Orthorhombic Fr2Mn2BrCl5 from first principles

This crystal was modelled from FrMnCl3 (P63/mmc; itself a constructed crystal) by replacing 16.7% of the Cl by Br in an ordered pattern.

How was it computed?
HSE06: hybrid DFT, gave the structure
r2SCAN: meta-GGA DFT, relaxed for itself
r2SCAN+rVV10: meta-GGA DFT, relaxed for itself

Computing times, on virtual CPUs of a shared AMD EPYC server
Method | k-points | One run
HSE06 | 2×2×3 | 1.7 min on 2 CPUs
r2SCAN | 4×4×5 | 97 s on 2 CPUs
r2SCAN+rVV10 | 4×4×5 | 69 s on 2 CPUs
One run is the wall time to compute the 10-atom cell from scratch, at fixed geometry with those k-points, plus any analysis of its bands, orbitals and charges, which differs between methods. Semilocal runs correct the energies, forces and stresses of HSE06 for a coarse k-mesh, and a single run's time leaves them out.

The formation energy's elemental references include the Br2 molecule and antiferromagnetic fcc Mn. The HSE06 k-mesh is coarse, which can put its gap about 0.05 eV off. Bulk Fr2Mn2BrCl5 was computed with parallel spins. At its relaxed geometry under PBEsol, the lower of two antiparallel starts ends about 75 meV per magnetic atom lower, so the moment, gap and stability given are not the ground state's.

Where are the atoms?
The crystal is orthorhombic (Amm2). Its primitive cell in POSCAR format:
Fr2Mn2BrCl5
1.0
7.6085 0 0
-3.8043 6.5799 0
0 0 6.383
Br Cl Mn Fr
1 5 2 2
Direct
0.8359 0.6717 0.25
0.1545 0.309 0.75
0.1554 0.8553 0.75
0.8491 0.1501 0.25
0.3011 0.1501 0.25
0.6999 0.8553 0.75
0.0025 0.005 0.9981
0.0025 0.005 0.5019
0.3339 0.6679 0.25
0.6653 0.3306 0.75

What does the calculation predict?
Property | HSE06 | r2SCAN | r2SCAN+rVV10
Band gap (eV) | 4.26 | 2.46 | 2.30
Formation energy (eV/atom) | −1.817 | −1.903 | −1.971
Spin moment per atom (μB) | 1.00 | 1.00 | 1.00
Volume per atom (Å³) | 31.96 | 30.76 | 29.34
Harmonic-mean electron mass (m_e) | n/a | 1.679 | 1.555

PBEsol in a DFT program disagrees on the band gap, giving 0.99 eV.

What is known of its stability?
At 0 K, HSE06 finds no imaginary vibration at the zone centre.